Relaxed structures: P-6m2 NbN(10-10) on I41/amd WB(112)

9 cells of NbN(10-10) on 2 of WB(112), with [0001] along [11-1]; the film is strained by +1.0% and −0.1% in the plane and −0.1% along its normal. The learned potential PET-MAD placed the film on the substrate, for up to three pairs of terminations. DFT then relaxed up to 6 Å on each side of the interface, with the rest of the substrate held and the rest of the film rigid, and the same atoms of each slab alone.

The interface (48 B, 45 N, 45 Nb and 48 W atoms), relaxed in r2SCAN+rVV10:
186
Lattice="0 8.7029 0 -8.8342 0 0 0 0 38.4" pbc="T T F"
B -5.548 1.591 7.221
B -1.131 1.591 7.221
B -8.806 5.942 7.221
B -4.389 5.942 7.221
B -6.564 0.191 7.438
B -2.147 0.191 7.438
B -7.786 4.543 7.442
B -3.369 4.543 7.442
W -7.738 2.173 7.542
W -3.321 2.173 7.542
W -6.612 6.526 7.542
W -2.194 6.526 7.542
W -5.549 3.921 7.842
W -1.132 3.921 7.842
W -8.802 8.273 7.841
W -4.384 8.273 7.841
B -7.745 0.96 9.366
B -3.327 0.96 9.366
B -6.613 5.311 9.364
B -2.196 5.311 9.364
W -5.543 1.65 9.556
W -1.126 1.65 9.556
W -8.812 6.001 9.556
W -4.395 6.001 9.556
W -7.739 3.353 9.922
W -3.322 3.353 9.922
W -6.617 7.703 9.922
W -2.2 7.703 9.922
B -5.527 4.036 10.089
B -1.11 4.036 10.089
B -8.832 8.387 10.089
B -4.415 8.387 10.089
B -5.527 0.416 11.467
B -1.11 0.416 11.467
B -8.83 4.769 11.468
B -4.413 4.769 11.468
W -7.739 1.101 11.634
W -3.322 1.101 11.634
W -6.617 5.453 11.633
W -2.2 5.453 11.633
W -5.521 2.824 12.081
W -1.104 2.824 12.081
W -4.417 7.175 12.081
W 0 7.175 12.081
B -7.73 3.49 12.256
B -3.313 3.49 12.256
B -6.626 7.841 12.256
B -2.209 7.841 12.256
B -6.626 4.224 13.59
B -2.209 4.224 13.59
B -7.73 8.576 13.59
B -3.313 8.576 13.59
W -1.109 0.546 13.772
W -5.52 0.564 13.773
W -8.831 4.912 13.79
W -4.41 4.903 13.794
W -7.739 2.293 14.226
W -3.323 2.268 14.232
W -6.612 6.619 14.21
W -2.198 6.621 14.217
B -5.526 2.95 14.413
B -1.113 2.969 14.385
B -4.404 7.277 14.405
B -0.001 7.266 14.406
B -5.512 8.017 15.692
B -1.109 7.994 15.72
B -8.82 3.696 15.759
B -4.409 3.661 15.759
W -2.21 4.328 15.926
W -7.746 8.694 15.865
W -3.284 8.681 15.903
W -6.61 4.349 15.969
W -1.08 1.754 16.306
W -5.54 1.712 16.367
W -4.399 6.035 16.389
W -0.004 6.031 16.396
B -7.716 2.434 16.538
B -6.632 6.757 16.493
B -3.329 2.404 16.589
B -2.22 6.679 16.569
B -7.716 7.553 17.832
W -5.52 8.162 17.874
W -1.091 8.164 17.902
B -6.615 3.043 18.003
B -2.219 3.124 17.967
B -3.288 7.447 17.997
W -8.738 3.805 18.144
W -4.503 3.763 18.142
W -7.78 1.106 18.403
W -6.602 5.683 18.439
W -3.305 1.097 18.471
B -1.119 1.843 18.509
W -2.16 5.504 18.623
B -5.57 1.648 18.754
B -4.348 6.178 18.792
B -8.794 6.373 18.851
N -4.977 0.976 20.144
N -5.104 6.511 20.103
N -8.006 6.51 20.18
N -2.211 0.867 20.342
N -8.091 3.758 20.297
N -5.015 3.768 20.308
N -7.986 0.853 20.405
N -2.141 3.924 20.421
N -2.146 6.592 20.46
Nb -6.542 8.088 20.923
Nb -6.538 2.316 20.996
Nb -0.656 2.316 20.982
Nb -3.587 8.114 21.002
Nb -0.662 8.099 20.97
Nb -3.582 2.364 21.062
Nb -6.549 5.135 21.086
Nb -3.616 5.204 21.107
Nb -0.666 5.191 21.107
N -6.531 0.841 22.688
N -3.605 0.848 22.72
N -0.666 0.849 22.699
N -6.552 3.714 22.746
N -6.546 6.665 22.683
N -3.622 6.667 22.747
N -0.646 6.664 22.74
N -0.656 3.74 22.752
N -3.605 3.765 22.781
Nb -8.014 8.104 23.544
Nb -5.081 8.105 23.547
Nb -8.019 2.289 23.566
Nb -5.077 2.293 23.577
Nb -2.126 2.301 23.582
Nb -8.015 5.199 23.597
Nb -5.085 5.203 23.602
Nb -2.13 5.206 23.613
Nb -2.13 8.105 23.563
N -8.019 0.849 25.273
N -5.074 0.849 25.273
N -2.13 0.849 25.273
N -8.019 3.75 25.273
N -5.074 3.75 25.273
N -2.13 3.75 25.273
N -8.019 6.651 25.273
N -5.074 6.651 25.273
N -2.13 6.651 25.273
Nb -6.55 2.3 26.122
Nb -3.606 2.3 26.122
Nb -0.661 2.3 26.122
Nb -6.55 5.201 26.122
Nb -3.606 5.201 26.122
Nb -0.661 5.201 26.122
Nb -6.55 8.102 26.122
Nb -3.606 8.102 26.122
Nb -0.661 8.102 26.122
N -6.553 0.849 27.822
N -3.608 0.849 27.822
N -0.663 0.849 27.822
N -6.553 3.75 27.822
N -3.608 3.75 27.822
N -0.663 3.75 27.822
N -6.553 6.651 27.822
N -3.608 6.651 27.822
N -0.663 6.651 27.822
Nb -8.026 2.3 28.681
Nb -5.081 2.3 28.681
Nb -2.136 2.3 28.681
Nb -8.026 5.201 28.681
Nb -5.081 5.201 28.681
Nb -2.136 5.201 28.681
Nb -8.026 8.102 28.681
Nb -5.081 8.102 28.681
Nb -2.136 8.102 28.681
N -8.025 0.85 30.364
N -5.08 0.85 30.364
N -2.135 0.85 30.364
N -8.025 3.751 30.364
N -5.08 3.751 30.364
N -2.135 3.751 30.364
N -8.025 6.652 30.364
N -5.08 6.652 30.364
N -2.135 6.652 30.364
Nb -6.552 2.305 31.198
Nb -3.607 2.305 31.198
Nb -0.662 2.305 31.198
Nb -6.552 5.206 31.198
Nb -3.607 5.206 31.198
Nb -0.662 5.206 31.198
Nb -6.552 8.107 31.198
Nb -3.607 8.107 31.198
Nb -0.662 8.107 31.198

The strained slab of P-6m2 NbN(10-10) alone (45 N and 45 Nb atoms), relaxed in r2SCAN+rVV10:
90
Lattice="0 8.7029 0 -8.8342 0 0 0 0 24" pbc="T T F"
N -8.005 0.858 6.595
N -5.061 0.858 6.595
N -2.116 0.858 6.595
N -8.005 3.759 6.595
N -5.061 3.759 6.595
N -2.116 3.759 6.595
N -8.005 6.66 6.594
N -5.06 6.66 6.595
N -2.116 6.66 6.595
Nb -6.533 2.309 7.188
Nb -3.588 2.309 7.188
Nb -0.643 2.309 7.188
Nb -6.533 5.21 7.188
Nb -3.588 5.21 7.188
Nb -0.643 5.21 7.188
Nb -6.533 8.111 7.188
Nb -3.588 8.111 7.188
Nb -0.643 8.111 7.188
N -6.533 0.858 8.952
N -3.588 0.858 8.952
N -0.643 0.858 8.952
N -6.533 3.759 8.952
N -3.588 3.759 8.952
N -0.643 3.759 8.952
N -6.533 6.66 8.952
N -3.588 6.66 8.952
N -0.643 6.66 8.952
Nb -8.005 2.308 9.793
Nb -5.06 2.308 9.793
Nb -2.115 2.308 9.793
Nb -8.005 5.21 9.793
Nb -5.06 5.21 9.793
Nb -2.115 5.21 9.793
Nb -8.005 8.11 9.793
Nb -5.06 8.111 9.793
Nb -2.115 8.11 9.793
N -8.004 0.858 11.504
N -5.059 0.858 11.504
N -2.115 0.858 11.504
N -8.004 3.759 11.504
N -5.059 3.759 11.504
N -2.115 3.759 11.504
N -8.004 6.66 11.504
N -5.059 6.66 11.504
N -2.115 6.66 11.504
Nb -6.536 2.309 12.353
Nb -3.591 2.309 12.353
Nb -0.646 2.309 12.353
Nb -6.536 5.21 12.353
Nb -3.591 5.21 12.353
Nb -0.646 5.21 12.353
Nb -6.536 8.111 12.353
Nb -3.591 8.111 12.353
Nb -0.646 8.111 12.353
N -6.538 0.858 14.052
N -3.593 0.858 14.052
N -0.649 0.858 14.052
N -6.538 3.759 14.052
N -3.593 3.759 14.052
N -0.649 3.759 14.052
N -6.538 6.66 14.052
N -3.593 6.66 14.052
N -0.649 6.66 14.052
Nb -8.011 2.309 14.911
Nb -5.066 2.309 14.911
Nb -2.121 2.309 14.911
Nb -8.011 5.21 14.911
Nb -5.066 5.21 14.911
Nb -2.121 5.21 14.911
Nb -8.011 8.111 14.911
Nb -5.066 8.111 14.911
Nb -2.121 8.111 14.911
N -8.01 0.859 16.594
N -5.065 0.859 16.594
N -2.121 0.859 16.594
N -8.01 3.76 16.594
N -5.065 3.76 16.594
N -2.121 3.76 16.594
N -8.01 6.661 16.594
N -5.065 6.661 16.594
N -2.121 6.661 16.594
Nb -6.537 2.313 17.429
Nb -3.592 2.313 17.429
Nb -0.647 2.313 17.429
Nb -6.537 5.214 17.429
Nb -3.592 5.214 17.429
Nb -0.647 5.214 17.429
Nb -6.537 8.115 17.429
Nb -3.592 8.115 17.429
Nb -0.647 8.115 17.429
